Relaxed point defects in Li2ZnSnS4 (I-42m)

Each is one defect in a periodic cell, named by the atoms that it adds and removes. Nearby atoms may have rearranged, and its site needn't be the most stable one. Unless it was free, the lattice is the bulk crystal's, which may come from another functional.

One S vacancy (Li12S23Sn6Zn6, charge +2), loosely relaxed in r2SCAN:
47
Lattice="2.7119 -8.1356 -5.745 -2.7119 8.1356 -5.745 10.8474 0 0" pbc="T T T"
Zn 5.479 -0.002 -11.474
S 9.468 -1.393 -10.081
S 3.998 -1.211 -10.123
S 6.757 1.314 -10.062
Li 5.358 -2.594 -8.721
Li 10.822 -2.765 -8.624
Li 8.106 -0.043 -8.614
Li 5.462 2.678 -8.603
Li 2.827 -0.161 -8.381
Li -0.162 2.843 -8.386
S 4.013 -4.007 -7.194
S 9.435 1.321 -7.155
S 4.054 1.4 -7.151
S 6.796 4.04 -7.154
S 9.433 -4.061 -7.122
S 1.323 -1.429 -7.142
S 6.791 -1.437 -7.137
S 1.396 4.066 -7.137
Sn 5.9 -4.921 -6.171
Zn 8.129 2.702 -5.757
Sn 10.839 -5.446 -5.726
Zn 2.699 -2.654 -5.703
Zn 8.267 -2.584 -5.711
Sn 0.009 0.013 -5.722
Sn 5.431 0 -5.737
Zn 2.703 2.702 -5.739
Sn 5.351 5.336 -5.731
Sn -0.025 5.411 -5.721
S 1.464 -4.116 -4.36
S 6.871 -3.965 -4.29
S 4.033 -1.363 -4.323
S 9.534 -1.36 -4.258
S 1.392 1.393 -4.345
S 6.837 1.359 -4.348
S 3.981 4.015 -4.279
S 9.457 4.02 -4.329
Li 10.905 -2.785 -2.899
Li 5.379 -2.662 -2.857
Li 2.674 0.023 -2.921
Li 8.12 -0.001 -2.871
Li 0.015 2.679 -2.93
Li 5.489 2.686 -2.948
S 1.353 -1.338 -1.443
S 6.755 -1.345 -1.399
S 4.101 1.326 -1.44
S 9.528 1.355 -1.431
Zn 10.461 -0.398 -0.346

One S vacancy (Li12S23Sn6Zn6, charge +1, atomic moments summing to 0.6 μB), relaxed in r2SCAN:
47
Lattice="2.7119 -8.1356 -5.745 -2.7119 8.1356 -5.745 10.8474 0 0" pbc="T T T"
S 9.475 -1.411 -10.086
S 4.004 -1.216 -10.106
S 6.761 1.288 -10.05
Li 5.302 -2.613 -8.681
Li 5.418 2.696 -8.656
Li 10.821 -2.776 -8.602
Li 8.115 -0.06 -8.608
Li 2.828 -0.16 -8.376
Li -0.123 2.857 -8.402
S 3.917 -3.999 -7.229
S 9.455 1.333 -7.172
S 6.79 4.017 -7.17
S 9.444 -4.057 -7.07
S 1.307 -1.41 -7.131
S 6.803 -1.423 -7.099
S 4.052 1.405 -7.137
S 1.404 4.079 -7.112
Sn 6.165 -4.655 -6.536
Zn 8.148 -8.104 -5.761
Zn 8.127 2.694 -5.781
Sn 10.84 -5.453 -5.695
Zn 2.727 -2.7 -5.745
Sn 0.01 0.026 -5.712
Sn 5.423 -0.001 -5.722
Zn 2.714 2.711 -5.713
Sn 5.35 5.324 -5.746
Sn -0.021 5.419 -5.698
Zn 8.233 -2.612 -5.568
S 6.848 1.361 -4.355
S 1.448 -4.105 -4.337
S 6.824 -4 -4.29
S 4.009 -1.368 -4.334
S 1.384 1.407 -4.331
S 4.008 4.016 -4.26
S 9.434 4.011 -4.343
S 9.548 -1.322 -4.222
Li 10.892 -2.79 -2.89
Li 5.401 -2.682 -2.897
Li 2.685 0.023 -2.906
Li 5.492 2.612 -2.898
Li -0.001 2.7 -2.906
Li 8.09 -0.006 -2.848
S 4.107 1.227 -1.468
S 1.345 -1.358 -1.44
S 6.745 -1.359 -1.384
S 9.507 1.343 -1.423
Zn 10.459 -0.402 -0.351

One Zn vacancy (Li12S24Sn6Zn5, charge -2), loosely relaxed in r2SCAN:
47
Lattice="2.7119 -8.1356 -5.745 -2.7119 8.1356 -5.745 10.8474 0 0" pbc="T T T"
Zn 5.422 0.001 -11.484
S 4.105 -1.36 -10.093
S 6.74 1.363 -10.095
S 9.488 -1.351 -10.032
S 1.358 1.357 -10.038
Li 10.823 -2.711 -8.668
Li 2.692 0.002 -8.675
Li 8.142 -0.003 -8.673
Li 0.023 2.714 -8.667
Li 5.432 -2.732 -8.627
Li 5.413 2.734 -8.628
S 9.457 -4.009 -7.16
S 1.379 -1.38 -7.154
S 6.802 -1.353 -7.167
S 4.042 1.355 -7.172
S 9.465 1.384 -7.154
S 1.389 4.008 -7.16
S 4.072 -4.031 -7.124
S 6.775 4.031 -7.127
Sn 10.879 -5.461 -5.828
Zn 8.148 -2.693 -5.764
Zn 2.699 2.692 -5.764
Sn -0.034 5.462 -5.826
Sn 5.385 -5.461 -5.657
Zn 2.696 -2.737 -5.732
Sn -0.002 0.002 -5.742
Sn 5.42 0.004 -5.743
Zn 8.149 2.738 -5.73
Sn 5.454 5.46 -5.663
S 6.829 -3.989 -4.343
S 12.183 -4.04 -4.35
S 4.04 -1.375 -4.331
S 9.458 -1.366 -4.33
S 1.386 1.369 -4.33
S 6.805 1.376 -4.33
S -1.338 4.042 -4.348
S 4.013 3.99 -4.342
Li 5.419 -2.728 -2.858
Li 5.425 2.73 -2.858
Li 10.863 -2.712 -2.834
Li 2.711 -0.016 -2.82
Li 8.133 0.02 -2.818
Li -0.015 2.714 -2.833
S 1.366 -1.365 -1.471
S 9.477 1.37 -1.47
S 6.743 -1.36 -1.388
S 4.1 1.364 -1.387

One interstitial S atom (Li12S25Sn6Zn6, charge -2), loosely relaxed in r2SCAN:
49
Lattice="2.7119 -8.1356 -5.745 -2.7119 8.1356 -5.745 10.8474 0 0" pbc="T T T"
Zn 10.823 0.02 -11.433
S 9.576 -1.329 -10.027
S 4.14 -1.136 -10
S 6.745 1.342 -10.003
S 1.276 1.406 -10.012
Li 10.683 -3.119 -8.907
Li 8.139 -0.04 -8.632
Li 2.682 0.1 -8.565
Li 5.454 2.815 -8.605
Li 0.016 2.883 -8.647
Li 5.322 -2.612 -8.539
S 6.943 4.334 -7.577
S 1.235 -1.451 -7.394
S 9.498 1.438 -7.302
S 1.482 4.238 -7.29
S 4.019 -4.144 -7.227
S 9.335 -4.05 -7.06
S 6.752 -1.32 -7.093
S 4.09 1.464 -7.091
Zn 8.375 3.115 -6.16
Zn 2.51 -2.84 -6.018
Sn 0.013 0.011 -5.917
Zn 2.664 2.849 -5.782
Sn 0.214 5.646 -5.808
Sn 5.402 -5.383 -5.672
Sn 10.756 -5.436 -5.726
Zn 8.08 -2.663 -5.676
Zn 2.878 8.081 -5.722
Sn 5.239 -0.106 -5.625
Sn 5.662 5.037 -5.526
S 6.803 3.072 -4.563
S 3.668 -1.59 -4.548
S 1.385 1.35 -4.476
S -1.063 4.157 -4.523
S 12.169 -4.033 -4.414
S 9.481 -1.254 -4.424
S 6.728 -3.938 -4.26
S 3.743 4.075 -4.189
S 6.087 0.236 -3.484
Li 11.033 -2.419 -3.048
Li 5.495 -2.227 -2.958
Li 2.855 0.069 -2.965
Li 0.013 2.642 -2.986
Li 5.283 2.596 -2.883
Li 8.223 -0.207 -2.658
S 1.424 -1.145 -1.407
S 9.492 1.369 -1.39
S 4.085 1.338 -1.253
S 6.953 -1.535 -1.112

One interstitial S atom (Li12S25Sn6Zn6, charge -1, atomic moments summing to 0.7 μB), loosely relaxed in r2SCAN:
49
Lattice="2.7119 -8.1356 -5.745 -2.7119 8.1356 -5.745 10.8474 0 0" pbc="T T T"
S 9.561 -1.35 -10.065
S 4.169 -1.152 -10.06
S 6.76 1.326 -10.041
S 1.265 1.359 -10.044
Li 10.802 -2.925 -8.752
Li -0.007 2.797 -8.652
Li 5.334 -2.65 -8.599
Li 8.119 -0.066 -8.648
Li 2.671 0.041 -8.623
Li 5.43 2.726 -8.633
S 6.902 4.2 -7.501
S 1.317 -1.447 -7.273
S 9.491 1.366 -7.277
S 1.421 4.157 -7.286
S 4.035 -4.119 -7.193
S 6.745 -1.368 -7.112
S 4.038 1.413 -7.143
S 9.366 -3.972 -7.028
Zn 8.411 3.035 -6.131
Zn 2.591 -2.844 -5.876
Sn 10.848 -0.017 -5.842
Zn 2.63 2.783 -5.817
Sn 0.193 5.654 -5.847
Zn 13.513 -8.112 -5.741
Sn 5.406 -5.431 -5.688
Sn 10.767 -5.401 -5.718
Sn 5.211 -0.141 -5.726
Zn 8.069 -2.664 -5.639
Sn 5.628 5.077 -5.586
S -1.103 4.218 -4.528
S 3.799 -1.564 -4.407
S 9.44 -1.26 -4.361
S 1.361 1.373 -4.438
S 6.99 3.069 -4.378
S 6.747 -4.012 -4.269
S 12.169 -4.031 -4.346
S 3.792 4.059 -4.3
S 6.194 0.731 -3.778
Li 10.945 -2.477 -2.985
Li -0.023 2.706 -2.974
Li 5.482 -2.519 -2.883
Li 2.794 0.101 -2.95
Li 5.213 2.82 -2.795
Li 8.154 -0.098 -2.713
S 1.388 -1.159 -1.449
S 9.476 1.403 -1.404
S 4.102 1.341 -1.311
S 6.922 -1.5 -1.246
Zn 5.598 -0.04 -0.037

One interstitial Zn atom (Li12S24Sn6Zn7, charge +1, atomic moments summing to 0.7 μB), loosely relaxed in r2SCAN:
49
Lattice="2.7119 -8.1356 -5.745 -2.7119 8.1356 -5.745 10.8474 0 0" pbc="T T T"
Zn 0.081 0.059 -11.435
S 4.137 -1.339 -10.101
S 6.732 1.277 -10.112
S 1.391 1.386 -10.044
S 9.681 -1.146 -9.915
Li 2.732 -0.013 -8.673
Li 5.469 2.705 -8.716
Li 5.396 -2.774 -8.641
Li 10.887 -2.697 -8.598
Li 8.129 0.052 -8.603
Li 0.001 2.712 -8.642
S 9.509 -4.083 -7.195
S 4.008 -4.011 -7.159
S 6.862 -1.493 -7.223
S 1.433 -1.376 -7.155
S 9.504 1.367 -7.186
S 1.358 4.025 -7.155
S 6.799 4.052 -7.09
S 4.09 1.33 -7.046
Zn 8.2 -2.792 -5.765
Sn 10.834 -0.054 -5.764
Zn 5.412 2.811 -5.762
Zn 8.353 2.771 -5.811
Sn 10.851 -5.47 -5.748
Sn 5.414 -5.356 -5.741
Zn 2.642 -2.778 -5.736
Sn 5.424 -0.291 -5.75
Zn 2.474 2.689 -5.653
Sn 0.005 5.438 -5.743
Sn 5.386 5.862 -5.721
S 6.759 1.358 -4.477
S 9.418 -1.385 -4.351
S 4.008 3.961 -4.373
S 12.182 -4.068 -4.307
S 6.835 -4.016 -4.331
S 3.989 -1.504 -4.28
S 1.314 1.29 -4.276
S -1.344 4.054 -4.299
Li 10.818 -2.703 -2.903
Li 8.176 0.088 -2.9
Li 5.442 -2.76 -2.84
Li 2.692 -0.04 -2.843
Li 0.004 2.701 -2.84
Li 5.396 2.677 -2.796
S 6.61 -1.112 -1.621
S 1.298 -1.354 -1.392
S 9.563 1.308 -1.392
S 4.008 1.362 -1.433
Zn 5.351 0.051 -0.076

One interstitial Sn atom (Li12S24Sn7Zn6, charge +4), relaxed in r2SCAN:
49
Lattice="2.7119 -8.1356 -5.745 -2.7119 8.1356 -5.745 10.8474 0 0" pbc="T T T"
Zn 5.757 -0.289 -11.273
S 4.029 -1.256 -10.165
S 6.741 1.365 -10.098
S 9.566 -1.3 -10.003
S 1.281 1.273 -9.995
Li 10.899 -2.738 -8.625
Li 5.391 -2.413 -8.642
Li 2.723 -0.011 -8.617
Li 8.101 0.045 -8.631
Li -0.027 2.69 -8.608
Li 5.468 2.703 -8.611
S 4.09 1.347 -7.263
S 1.313 4.101 -7.289
S 4.136 -4.18 -7.176
S 6.856 -1.373 -7.16
S 1.379 -1.347 -7.159
S 6.885 3.942 -7.154
S 9.508 -3.967 -7.133
S 9.451 1.409 -7.145
Zn 2.689 2.727 -6.126
Sn 10.597 -0.193 -5.881
Sn 5.746 5.535 -5.873
Zn 2.723 -8.117 -5.753
Sn 10.853 -5.424 -5.785
Sn 5.452 0.014 -5.798
Sn -0.034 5.421 -5.799
Zn 8.113 -2.726 -5.749
Zn 8.17 2.68 -5.656
Zn 2.438 -2.467 -5.505
Sn 5.445 -5.451 -5.44
S 1.45 1.373 -4.47
S 3.935 4.101 -4.479
S 4.124 -1.443 -4.397
S 1.418 -4.102 -4.344
S 6.871 -4.011 -4.251
S 9.441 -1.44 -4.259
S 6.805 1.348 -4.332
S 9.488 4.061 -4.335
Sn 2.762 2.68 -2.964
Li 10.897 -2.79 -2.888
Li 5.442 -2.709 -2.878
Li 2.724 -0.325 -2.894
Li 8.114 0.004 -2.877
Li -0.243 2.591 -2.937
Li 5.73 2.817 -2.916
S 6.831 -1.436 -1.408
S 1.257 -1.343 -1.418
S 9.485 1.269 -1.399
S 4.066 1.396 -1.416

One interstitial Sn atom (Li12S24Sn7Zn6, charge +3, atomic moments summing to 0.7 μB), loosely relaxed in r2SCAN:
49
Lattice="2.7119 -8.1356 -5.745 -2.7119 8.1356 -5.745 10.8474 0 0" pbc="T T T"
S 9.363 -1.348 -10.208
S 4.123 -1.37 -10.054
S 6.74 1.318 -10.075
S 1.297 1.318 -10.022
Li 2.775 0.054 -8.66
Li 8.074 -0.033 -8.61
Li 5.453 2.734 -8.616
Li 0.037 2.756 -8.631
Li 5.418 -2.749 -8.55
Li 11.044 -2.686 -8.334
S 9.686 1.164 -7.302
S 9.49 -4.071 -7.154
S 6.81 -1.403 -7.161
S 4.082 1.418 -7.18
S 1.434 4.043 -7.171
S 4.014 -4.021 -7.116
S 1.608 -1.385 -7.148
S 6.556 4.3 -7.059
Sn 4.983 5.88 -6.061
Zn 2.79 -8.114 -5.753
Sn 5.337 -0.086 -5.834
Zn 2.718 2.665 -5.782
Sn 0.081 5.473 -5.826
Zn 7.936 -7.963 -5.673
Sn 10.898 -5.465 -5.698
Sn 5.336 -5.368 -5.661
Zn 2.746 -2.762 -5.661
Zn 8.109 -2.705 -5.727
Sn 0.19 -0.124 -5.741
Zn 8.75 2.13 -5.588
Sn 6.772 4.066 -4.515
S 4.066 4.203 -4.471
S 9.501 -1.38 -4.376
S 6.858 1.388 -4.443
S 9.491 3.978 -4.389
S 1.357 -4.038 -4.294
S 6.825 -4.034 -4.316
S 4.005 -1.33 -4.3
S 1.374 1.43 -4.339
Li 5.364 -2.722 -2.978
Li 10.813 -2.716 -2.861
Li 2.613 0.006 -2.873
Li 8.213 0.033 -2.927
Li 0.042 2.662 -2.758
Li 5.473 2.408 -2.538
S 6.39 -0.955 -1.69
S 1.302 -1.376 -1.406
S 3.871 1.335 -1.36
S 9.517 1.28 -1.391

One interstitial Sn atom (Li12S24Sn7Zn6, charge +1, atomic moments summing to 0.7 μB), relaxed in r2SCAN:
49
Lattice="2.7119 -8.1356 -5.745 -2.7119 8.1356 -5.745 10.8474 0 0" pbc="T T T"
S 9.383 -1.311 -10.255
S 4.115 -1.339 -10.037
S 1.302 1.312 -10.026
S 6.751 1.328 -10.015
Li 5.424 -2.766 -8.594
Li 8.099 -0.103 -8.643
Li 2.725 0.008 -8.619
Li 0.068 2.726 -8.598
Li 5.474 2.731 -8.557
Li 10.933 -2.559 -8.474
S 9.681 1.13 -7.319
S 6.826 -1.469 -7.16
S 4.069 1.364 -7.189
S 1.471 4.057 -7.191
S 4.013 -4.01 -7.109
S 1.496 -1.399 -7.108
S 6.939 3.929 -7.051
S 9.484 -4.068 -7.041
Sn 5.02 5.744 -6.23
Zn 8.453 2.424 -6.007
Sn 5.388 -0.094 -5.822
Zn 2.734 2.659 -5.771
Sn 0.101 5.447 -5.794
Sn 10.891 -5.464 -5.657
Zn 2.708 -2.756 -5.676
Zn 8.122 -2.724 -5.661
Sn 0.101 -0.094 -5.677
Zn 7.984 -7.963 -5.639
Sn 5.333 -5.336 -5.624
S 6.879 1.295 -4.494
S -1.259 3.97 -4.432
S 4.009 4.097 -4.427
Sn 6.762 4.062 -4.411
S 1.4 -4.062 -4.264
S 9.489 -1.402 -4.278
S 3.979 -1.338 -4.339
S 1.393 1.402 -4.322
S 6.793 -4.008 -4.234
Li 5.353 -2.612 -2.933
Li 8.185 0.095 -2.916
Li 10.867 -2.758 -2.803
Li 2.683 0.027 -2.844
Li 0.039 2.701 -2.814
Li 5.33 2.529 -2.668
S 6.343 -0.813 -1.707
S 1.358 -1.349 -1.404
S 9.531 1.338 -1.392
S 3.902 1.392 -1.301
Zn 0.044 0.005 -0.009

S in place of one Li atom (Li11S25Sn6Zn6, charge +1), loosely relaxed in r2SCAN:
48
Lattice="2.7119 -8.1356 -5.745 -2.7119 8.1356 -5.745 10.8474 0 0" pbc="T T T"
S 1.241 1.44 -10.432
S 9.479 -1.31 -10.065
S 3.957 -1.153 -9.983
S 6.741 1.287 -10.044
S 0.169 2.895 -9.41
Li 5.448 -2.522 -8.668
Li 10.807 -2.658 -8.576
Li 5.421 2.708 -8.567
Li 8.201 0.06 -8.515
Li 2.601 0.204 -8.518
S 4.101 -3.976 -7.309
S 9.424 -4.033 -7.154
S 1.332 -1.29 -7.177
S 6.836 -1.349 -7.104
S 4.037 1.437 -7.052
S 6.815 3.99 -7.069
S 9.468 1.379 -6.978
S 1.403 4.073 -6.898
Sn 5.59 -5.27 -5.959
Zn 2.866 -2.518 -5.981
Sn 10.687 -5.605 -5.9
Zn 8.154 -2.672 -5.691
Sn 5.444 0.024 -5.697
Sn 5.399 5.376 -5.701
Zn 2.688 8.075 -5.708
Sn 10.84 0.012 -5.629
Zn 2.709 2.708 -5.564
Zn 8.144 2.678 -5.612
Sn -0.021 5.414 -5.578
S 1.477 -4.101 -4.704
S 6.804 -4.04 -4.322
S 9.597 -1.55 -4.25
S 4.053 -1.425 -4.348
S 1.403 1.33 -4.194
S 6.825 1.32 -4.23
S 4.044 4.079 -4.212
S 9.41 4.061 -4.192
Li 8.115 -0.2 -2.908
Li -0.009 2.702 -2.87
Li 5.456 2.708 -2.901
Li 10.964 -2.875 -2.769
Li 5.332 -2.808 -2.807
Li 2.746 -0.075 -2.844
S 4.17 1.298 -1.457
S 9.453 1.256 -1.526
S 1.375 -1.392 -1.376
S 6.713 -1.397 -1.367
Zn 10.66 -0.196 -0.181

S in place of one Li atom (Li11S25Sn6Zn6, charge +3), loosely relaxed in r2SCAN:
48
Lattice="2.7119 -8.1356 -5.745 -2.7119 8.1356 -5.745 10.8474 0 0" pbc="T T T"
Zn 5.383 -0.014 -11.432
S 1.193 1.472 -10.135
S 9.5 -1.415 -10.041
S 4.003 -1.235 -10.02
S 6.735 1.295 -10.014
S 0.001 2.715 -8.991
Li 5.433 -2.62 -8.662
Li 10.87 -2.79 -8.625
Li 8.091 -0.121 -8.647
Li 5.427 2.713 -8.587
Li 2.644 0.016 -8.489
S 4.033 -3.995 -7.194
S 4.064 1.373 -7.165
S 6.791 4.046 -7.162
S 9.485 -4.057 -7.113
S 1.335 -1.43 -7.133
S 6.825 -1.418 -7.087
S 9.329 1.231 -7.096
S 1.522 4.188 -7.1
Sn 10.715 -5.633 -5.853
Sn 5.564 -5.209 -5.85
Zn 2.924 -2.483 -5.862
Zn 7.915 7.891 -5.869
Zn 8.184 -2.696 -5.689
Sn 0.02 -0.039 -5.676
Sn 5.471 0.044 -5.733
Zn 2.752 2.657 -5.743
Zn 8.102 2.759 -5.739
Sn 5.378 5.373 -5.734
Sn -0.018 5.458 -5.678
S 1.519 -4.173 -4.394
S 1.376 1.409 -4.352
S 6.831 -4.004 -4.27
S 9.561 -1.478 -4.273
S 4.06 -1.303 -4.298
S 6.86 1.39 -4.317
S 3.985 4.031 -4.32
S 9.477 4.012 -4.35
Li 5.474 -2.589 -2.903
Li 8.131 -0.091 -2.918
Li 2.695 0.077 -2.88
Li 0.006 2.711 -2.911
Li 5.423 2.711 -2.893
Li 10.92 -2.733 -2.745
S 1.38 -1.283 -1.389
S 4.078 1.345 -1.366
S 9.534 1.283 -1.449
S 6.74 -1.293 -1.342

S in place of one Li atom (Li11S25Sn6Zn6, charge -1), loosely relaxed in r2SCAN:
48
Lattice="2.7119 -8.1356 -5.745 -2.7119 8.1356 -5.745 10.8474 0 0" pbc="T T T"
S 6.689 1.379 -10.214
S 4.085 -1.249 -10.088
S 9.521 -1.244 -10.1
S 1.321 1.474 -10.144
Li 8.211 0.274 -8.758
Li 5.462 -2.593 -8.652
Li 2.698 0.172 -8.686
Li 10.838 -2.592 -8.611
Li 5.475 2.751 -8.634
S 9.569 2.273 -8.314
S 4.155 -4.03 -7.293
S 9.457 -3.987 -7.244
S 1.432 -1.269 -7.221
S 6.833 -1.308 -7.175
S 4.086 1.436 -7.127
S 1.375 3.986 -7.086
S 6.819 4.013 -7.034
S 9.169 1.129 -6.651
Zn 2.803 -2.697 -5.948
Zn 2.773 -8.065 -5.75
Sn 5.466 -5.422 -5.803
Sn 10.855 -5.392 -5.845
Zn 8.175 -2.667 -5.776
Sn 5.438 0.012 -5.732
Zn 2.749 2.761 -5.702
Sn 0.048 5.404 -5.725
Sn 5.431 5.471 -5.725
Sn 0.148 -0.086 -5.569
Zn 8.025 2.804 -5.437
S 1.43 -3.954 -4.607
S 6.844 -4.018 -4.39
S 4.057 -1.434 -4.398
S 4.053 4.113 -4.298
S 9.558 -1.515 -4.24
S 6.714 1.339 -4.166
S 1.511 1.371 -4.235
S -1.35 4.108 -4.219
Li 5.382 -2.815 -2.881
Li 2.768 -0.1 -2.852
Li 8.17 -0.089 -2.879
Li 0.044 2.692 -2.868
Li 11.04 -2.996 -2.793
Li 5.365 2.771 -2.85
S 4.104 1.321 -1.491
S 9.517 1.309 -1.478
S 1.347 -1.376 -1.39
S 6.738 -1.377 -1.447
Zn 5.411 0.001 -0.079

S in place of one Li atom (Li11S25Sn6Zn6, charge +2, atomic moments summing to 0.7 μB), loosely relaxed in r2SCAN:
48
Lattice="2.7119 -8.1356 -5.745 -2.7119 8.1356 -5.745 10.8474 0 0" pbc="T T T"
Zn 5.401 -0.04 -11.442
S 1.224 1.427 -10.352
S 9.494 -1.334 -10.072
S 3.979 -1.182 -9.997
S 6.747 1.304 -10.044
S -0.001 2.709 -9.279
Li 5.458 -2.54 -8.664
Li 10.82 -2.685 -8.593
Li 8.183 0.018 -8.584
Li 5.425 2.712 -8.58
Li 2.619 0.127 -8.504
S 4.091 -3.976 -7.271
S 9.433 -4.031 -7.16
S 1.338 -1.351 -7.142
S 6.848 -1.347 -7.105
S 4.045 1.419 -7.096
S 6.806 4.005 -7.096
S 9.42 1.321 -6.967
S 1.432 4.098 -6.969
Sn 10.69 -5.611 -5.913
Sn 5.585 -5.237 -5.913
Zn 2.911 -2.509 -5.93
Zn 8.161 -2.673 -5.701
Sn 5.457 0.039 -5.715
Sn 5.395 5.383 -5.712
Sn 0.035 -0.017 -5.61
Zn 2.73 2.682 -5.623
Zn 8.122 2.743 -5.625
Sn -0.029 5.44 -5.607
S 1.49 -4.142 -4.607
S 6.816 -4.016 -4.3
S 9.585 -1.532 -4.256
S 4.07 -1.377 -4.327
S 6.836 1.352 -4.258
S 4.017 4.07 -4.255
S 1.411 1.365 -4.228
S 9.441 4.057 -4.229
Li 8.105 -0.175 -2.919
Li 0.001 2.709 -2.875
Li 5.427 2.709 -2.902
Li 10.944 -2.837 -2.758
Li 5.378 -2.731 -2.839
Li 2.743 -0.028 -2.848
S 9.47 1.261 -1.526
S 1.379 -1.363 -1.396
S 6.714 -1.366 -1.357
S 4.129 1.318 -1.412
Zn 10.654 -0.203 -0.185

S in place of one Zn atom (Li12S25Sn6Zn5, charge +1, atomic moments summing to 0.7 μB), loosely relaxed in r2SCAN:
48
Lattice="2.7119 -8.1356 -5.745 -2.7119 8.1356 -5.745 10.8474 0 0" pbc="T T T"
Zn 5.358 -0.001 -11.487
S 9.309 -1.199 -10.224
S 4.14 -1.376 -10.065
S 6.671 1.361 -10.06
S 1.508 1.471 -9.915
Li 10.914 -2.629 -8.658
Li 5.419 -2.751 -8.593
Li 2.796 -0.038 -8.611
Li 5.366 2.745 -8.606
Li 0.036 2.76 -8.582
Li 8.057 0.17 -8.525
S 9.485 -3.989 -7.227
S 1.396 -1.351 -7.169
S 6.831 -1.373 -7.212
S 6.816 4.04 -7.165
S 4.027 -4.073 -7.135
S 4.083 1.357 -7.142
S 9.505 1.42 -7.142
S 1.498 3.945 -7.117
Sn 5.262 5.304 -5.882
Zn 2.724 -2.682 -5.769
Zn 8.156 -2.65 -5.794
Sn 5.462 -0.025 -5.752
Sn 0.099 5.348 -5.755
Sn 5.482 -5.369 -5.711
Sn 0.033 0.019 -5.739
Zn 2.747 2.605 -5.7
Zn 8.16 2.716 -5.723
Sn 10.696 -5.28 -5.623
S 6.876 -3.947 -4.353
S 4.057 -1.381 -4.356
S 9.516 -1.405 -4.356
S 1.404 -4.035 -4.338
S 1.392 1.356 -4.275
S 6.845 1.365 -4.338
S 4.061 3.998 -4.299
S 9.47 4.053 -4.319
Li 8.055 -0.155 -2.99
Li 5.37 -2.755 -2.911
Li 10.877 -2.725 -2.874
Li 2.802 0.013 -2.865
Li 0.026 2.709 -2.881
Li 5.472 2.673 -2.873
S 1.578 -1.534 -1.578
S 6.668 -1.337 -1.45
S 4.114 1.377 -1.399
S 9.282 1.231 -1.307
S 10.393 -0.004 -0.058

Li in place of one S atom (Li13S23Sn6Zn6, charge +3), loosely relaxed in r2SCAN:
48
Lattice="2.7119 -8.1356 -5.745 -2.7119 8.1356 -5.745 10.8474 0 0" pbc="T T T"
Zn 5.557 0.007 -11.47
S 9.592 -1.304 -10.131
S 4.068 -1.145 -10.081
S 6.938 1.314 -10.096
Li 9.628 1.242 -9.694
Li 10.924 -2.737 -8.687
Li 5.353 -2.632 -8.708
Li 5.584 2.635 -8.603
Li 7.989 -0.285 -8.511
Li 2.857 -0.113 -8.352
Li -0.466 3.264 -7.942
S 4.058 -4.081 -7.165
S 9.434 -3.972 -7.202
S 9.458 1.238 -7.22
S 6.883 4.07 -7.174
S 1.423 -1.491 -7.132
S 4.135 1.414 -7.146
S 1.485 4.117 -7.107
S 6.733 -1.543 -7.05
Sn 5.976 -4.92 -6.145
Sn 10.817 -5.386 -5.901
Sn 0.115 -0.015 -5.758
Zn 8.149 2.687 -5.775
Sn 5.424 5.373 -5.765
Zn 2.809 -2.711 -5.678
Zn 8.292 -2.586 -5.652
Sn 5.429 -0.007 -5.699
Zn 2.794 2.731 -5.749
Sn 0.093 5.476 -5.687
S 1.546 -4.291 -4.406
S 6.893 1.35 -4.363
S 1.455 1.411 -4.392
S -1.324 4.021 -4.393
S 4.06 -1.376 -4.275
S 9.617 -1.35 -4.281
S 4.066 4.069 -4.292
S 6.966 -4.005 -4.248
Li 10.967 -2.818 -3.006
Li 0.069 2.684 -2.985
Li 5.529 2.691 -2.991
Li 5.462 -2.669 -2.865
Li 8.176 -0.011 -2.911
Li 2.738 0.078 -2.917
S 1.458 -1.408 -1.534
S 9.577 1.359 -1.496
S 6.824 -1.317 -1.413
S 4.195 1.337 -1.428
Zn 10.56 -0.45 -0.519

Li in place of one S atom (Li13S23Sn6Zn6, charge -3), loosely relaxed in r2SCAN:
48
Lattice="2.7119 -8.1356 -5.745 -2.7119 8.1356 -5.745 10.8474 0 0" pbc="T T T"
S 6.77 1.322 -10.203
S 3.779 -0.937 -10.054
S 10.546 0.036 -9.65
Li 1.956 0.638 -8.978
Li 5.376 -2.624 -8.907
Li 10.841 -2.207 -8.771
Li -0.312 2.283 -8.76
Li 8.314 0.133 -8.723
Li 5.289 2.67 -8.65
S 1.778 2.94 -8.057
Li 3.556 -1.174 -7.716
S 9.547 -3.955 -7.351
S 3.957 -3.71 -7.255
S 6.908 -1.387 -7.265
S 4.214 1.054 -7.088
S 6.584 4.044 -7.131
S 1.295 -1.296 -6.925
S 9.236 1.496 -6.915
Zn 2.646 2.54 -6.013
Sn 10.798 -5.398 -5.877
Zn 8.163 -2.794 -5.879
Sn 0.156 5.374 -5.947
Sn 5.153 -5.512 -5.701
Zn 2.667 -2.716 -5.603
Sn 5.635 -0.117 -5.614
Sn 10.696 0.118 -5.605
Zn 7.964 2.965 -5.621
Sn 5.397 5.607 -5.495
S 6.872 -4.064 -4.536
S 3.749 3.934 -4.533
S 12.164 -4.125 -4.336
S 9.356 -1.421 -4.325
S 1.29 1.514 -4.326
S 9.277 4.358 -4.345
S 4.12 -1.448 -4.237
S 6.809 1.407 -4.2
Li 5.254 2.83 -2.996
Li -0.111 3.052 -2.978
Li 5.442 -3.071 -2.874
Li 2.731 0.101 -2.927
Li 10.714 -2.769 -2.811
Li 7.989 -0.118 -2.761
S 1.279 -1.261 -1.601
S 9.491 1.438 -1.602
S 4.07 1.474 -1.524
S 6.514 -1.431 -1.4
Zn 0.034 0.082 -0.322
Zn 5.26 0.072 -0.119
